Relaxed surfaces of RhPb (P6/mmm)

Miller indices refer to the conventional cell with roughly a = 5.7 Å, c = 4.4 Å. A slab's termination, or an adsorbate's site, needn't be the most stable one. Unless it was free, the lattice is the bulk crystal's, which may come from another functional.

A (0001) slab (12 Pb and 12 Rh atoms), relaxed in r2SCAN+rVV10 with the first 12 atoms held:
24
Lattice="5.68 0 0 -2.84 4.919 0 0 0 29.947" pbc="T T F"
Pb 0 0 11.646
Rh 2.84 0 11.646
Rh -1.42 2.46 11.646
Rh 1.42 2.46 11.646
Pb 2.84 1.64 13.864
Pb 0 3.279 13.864
Pb 0 0 16.083
Rh 2.84 0 16.083
Rh -1.42 2.46 16.083
Rh 1.42 2.46 16.083
Pb 2.84 1.64 18.301
Pb 0 3.279 18.301
Pb 0 0 6.954
Rh 2.84 0 7.3
Rh -1.42 2.46 7.3
Rh 1.42 2.46 7.3
Pb 2.84 1.64 9.401
Pb 0 3.279 9.401
Rh 2.84 0 20.519
Rh -1.42 2.46 20.519
Rh 1.42 2.46 20.519
Pb 0 0 20.576
Pb 2.84 1.64 22.791
Pb 0 3.279 22.791

A (0001) slab (24 Pb and 24 Rh atoms), relaxed in r2SCAN+rVV10 with the first 28 atoms held:
48
Lattice="5.68 0 0 0 9.8381 0 0 0 32.1652" pbc="T T F"
Pb 2.84 1.64 11.646
Pb 0 3.279 11.646
Pb 0 6.559 11.646
Pb 2.84 8.198 11.646
Pb 0 0 13.864
Rh 2.84 0 13.864
Rh 1.42 2.46 13.864
Rh 4.26 2.46 13.864
Rh 0 4.919 13.864
Pb 2.84 4.919 13.864
Rh 1.42 7.379 13.864
Rh 4.26 7.379 13.864
Pb 2.84 1.64 16.083
Pb 0 3.279 16.083
Pb 0 6.559 16.083
Pb 2.84 8.198 16.083
Pb 0 0 18.301
Rh 2.84 0 18.301
Rh 1.42 2.46 18.301
Rh 4.26 2.46 18.301
Rh 0 4.919 18.301
Pb 2.84 4.919 18.301
Rh 1.42 7.379 18.301
Rh 4.26 7.379 18.301
Pb 2.84 1.64 20.519
Pb 0 3.279 20.519
Pb 0 6.559 20.519
Pb 2.84 8.198 20.519
Pb 0 6.404 7.253
Pb 2.84 8.353 7.253
Pb 0 0.074 9.245
Pb 2.84 4.845 9.245
Rh 1.42 7.379 9.41
Rh 4.26 7.379 9.41
Rh 2.84 0.032 9.468
Rh 1.42 2.46 9.541
Rh 4.26 2.46 9.541
Rh 0 4.887 9.468
Rh 1.42 7.379 22.624
Rh 4.26 7.379 22.624
Rh 0 4.951 22.697
Rh 2.84 9.806 22.697
Rh 1.42 2.46 22.755
Rh 4.26 2.46 22.755
Pb 2.84 4.993 22.92
Pb 0 9.764 22.92
Pb 2.84 1.485 24.912
Pb 0 3.434 24.912

A (10-10) slab (18 Pb and 18 Rh atoms), relaxed in r2SCAN+rVV10 with the first 16 atoms held:
36
Lattice="5.68 0 0 0 8.8726 0 0 0 29.1771" pbc="T T F"
Rh 0 0 12.129
Pb 2.84 0 12.129
Rh 0 4.436 12.129
Pb 2.84 4.436 12.129
Pb 0 2.218 13.769
Pb 0 6.654 13.769
Rh 1.42 0 14.589
Rh 4.26 0 14.589
Rh 1.42 4.436 14.589
Rh 4.26 4.436 14.589
Pb 2.84 2.218 15.408
Pb 2.84 6.654 15.408
Pb 0 0 17.048
Rh 2.84 0 17.048
Pb 0 4.436 17.048
Rh 2.84 4.436 17.048
Pb 0 0 7.363
Rh 2.84 0 7.35
Pb 2.84 2.342 8.6
Pb 2.84 6.531 8.6
Rh 1.46 0 9.715
Rh 4.22 0 9.715
Rh 1.488 4.436 9.805
Rh 4.192 4.436 9.805
Pb 0 2.22 10.39
Pb 0 6.653 10.39
Pb 2.84 2.216 18.787
Pb 2.84 6.656 18.787
Rh 1.352 0 19.372
Rh 4.328 0 19.372
Rh 1.38 4.436 19.462
Rh 4.3 4.436 19.462
Pb 0 2.094 20.578
Pb 0 6.778 20.578
Rh 0 4.436 21.827
Pb 2.84 4.436 21.815

A (20-21) slab (15 Pb and 15 Rh atoms), relaxed in r2SCAN+rVV10 with the first 8 atoms held:
30
Lattice="5.68 0 0 2.84 10.1449 0 0 0 23.7412" pbc="T T F"
Pb 2.84 8.905 10.078
Pb 5.68 8.11 11.512
Rh 1.42 0.302 11.871
Rh 4.26 0.302 11.871
Pb 2.84 5.375 11.871
Rh 5.68 5.375 11.871
Pb 5.68 2.64 12.229
Pb 2.84 1.845 13.663
Pb 5.678 0.498 7.08
Pb 2.841 5.126 7.627
Pb 5.68 7.742 7.627
Rh 2.839 7.915 7.639
Rh 1.53 2.66 7.808
Rh 4.149 2.661 7.81
Pb 5.681 4.272 9.29
Pb 2.839 1.348 9.739
Rh 5.679 1.489 9.726
Rh 4.234 6.537 9.715
Rh 7.127 6.538 9.715
Rh 1.446 4.212 14.027
Rh 4.233 4.212 14.026
Rh 5.681 9.261 14.015
Pb 2.841 9.401 14.002
Pb 5.679 6.477 14.451
Rh 4.15 8.09 15.933
Rh 7.211 8.088 15.932
Rh 2.841 2.835 16.102
Pb 5.68 3.008 16.114
Pb 2.839 5.623 16.114
Pb 2.842 0.106 16.661

A (10-12) slab (36 Pb and 36 Rh atoms), relaxed in r2SCAN+rVV10 with the first 28 atoms held:
72
Lattice="5.68 0 0 0 21.5841 0 0 0 26.5524" pbc="T T F"
Pb 0 1.824 11.254
Rh 2.84 1.824 11.254
Pb 0 12.616 11.254
Rh 2.84 12.616 11.254
Pb 0 5.725 11.928
Pb 0 16.517 11.928
Rh 1.42 10.374 12.265
Rh 4.26 10.374 12.265
Rh 1.42 21.166 12.265
Rh 4.26 21.166 12.265
Pb 2.84 4.23 12.602
Pb 2.84 15.022 12.602
Rh 0 8.131 13.276
Pb 2.84 8.131 13.276
Rh 0 18.924 13.276
Pb 2.84 18.924 13.276
Pb 2.84 1.241 13.95
Pb 2.84 12.033 13.95
Rh 1.42 5.889 14.287
Rh 4.26 5.889 14.287
Rh 1.42 16.681 14.287
Rh 4.26 16.681 14.287
Pb 0 10.538 14.624
Pb 0 21.33 14.624
Pb 0 3.647 15.298
Rh 2.84 3.647 15.298
Pb 0 14.439 15.298
Rh 2.84 14.439 15.298
Pb 0 21.155 7.112
Rh 2.84 21.519 7.391
Pb 0 4.072 7.769
Pb 0 14.863 7.795
Pb 2.84 2.394 8.444
Rh 1.459 19.278 8.404
Rh 4.221 19.278 8.404
Rh 1.43 8.355 8.474
Rh 4.25 8.355 8.474
Pb 2.84 13.263 8.498
Pb 2.84 6.126 9.074
Pb 2.84 16.979 9.093
Rh 0 6.293 9.284
Rh 0 17.123 9.262
Pb 2.84 10.242 9.802
Pb 2.84 21.01 9.943
Rh 1.41 4.011 10.227
Rh 4.27 4.011 10.227
Rh 1.408 14.843 10.262
Rh 4.272 14.843 10.262
Pb 0 8.76 10.625
Pb 0 19.508 10.615
Pb 0 7.547 15.937
Pb 0 18.295 15.927
Rh 1.41 1.46 16.325
Rh 4.27 1.46 16.325
Rh 1.408 12.212 16.291
Rh 4.272 12.212 16.291
Pb 2.84 6.045 16.61
Pb 2.84 16.813 16.751
Rh 0 9.932 17.291
Rh 0 20.762 17.268
Pb 2.84 10.076 17.459
Pb 2.84 20.929 17.479
Pb 2.84 3.077 18.108
Rh 1.459 7.777 18.148
Rh 4.221 7.777 18.148
Pb 2.84 13.792 18.055
Rh 1.43 18.7 18.078
Rh 4.25 18.7 18.078
Pb 0 1.399 18.784
Pb 0 12.192 18.757
Rh 2.84 5.536 19.162
Pb 0 5.9 19.441
